Tetragonal Rb2CdPbTe4 from first principles

This crystal was built from Cs2CdGeTe4 (I-42m; itself a constructed crystal) by replacing Cs by Rb, then replacing Ge by Pb, then rearranging the Pb and Cd atoms into a pattern of space group P4/nbm.

How was it computed?
Structure relaxed by r2SCAN in the program VASP. Also run on that structure: G0W0@HSE06 (VASP). Relaxed separately: PBEsol (VASP) and the machine-learned potential PET-OMat-S.

Computing times, on virtual CPUs of a shared Intel Xeon server
Method | k-points | One run
r2SCAN (VASP) | 4×3×3 | not given
r2SCAN (GPAW) | 4×3×3 | 25 min on 8 CPUs
PBEsol (VASP) | 4×3×3 | not given
MS-B86bl (VASP) | 4×3×3 | not given
HSE06 (VASP) | 2×2×2 | not given
sX-LDA (VASP) | 2×2×2 | not given
G0W0@HSE06 (VASP) | 2×1×1 | not given
evGW@r2SCAN (VASP) | 2×1×1 | not given
PET-OMat-S | n/a | under 1 s on 1 CPU
One run is the wall time to compute the 16-atom cell from scratch, at fixed geometry with those k-points, plus any analysis of its bands, orbitals and charges, which differs between methods.

The G0W0@HSE06 gap is rough, as its basis and k-mesh aren't fully converged. Spin-orbit coupling is left out of the properties listed below, though the crystal holds Pb and Te.

Where are the atoms?
Tetragonal, P4/nbm (No. 125, origin choice 1), with a = 8.933 Å, c = 7.554 Å
Pb 2d (0, 1/2, 1/2)
Cd 2c (0, 1/2, 0)
Te 8m (0.173, 0.327, 0.250)
Rb 2a (0, 0, 0), 2b (0, 0, 1/2)

Cd has 4 Te at 2.89 Å.

What does the calculation predict?
Band gap (eV): r2SCAN gives 0.21, G0W0@HSE06 gives 0.92, PBEsol gives 0.00
Formation energy (eV/atom): r2SCAN gives −0.734, PBEsol gives −0.533, PET-OMat-S gives −0.574
Volume per atom (Å³): r2SCAN gives 37.67, PBEsol gives 35.25, PET-OMat-S gives 39.23
Bulk modulus (GPa): PET-OMat-S gives 17

evGW@r2SCAN tends to overestimate gaps. The self-consistent evGW@r2SCAN in the program VASP gives a band gap of 0.84 eV.

What is known of its stability?
At 0 K, PET-OMat-S finds no imaginary vibration in a supercell of 32 atoms. In r2SCAN another ordering, of space group I-42m, lies 4 meV/atom lower.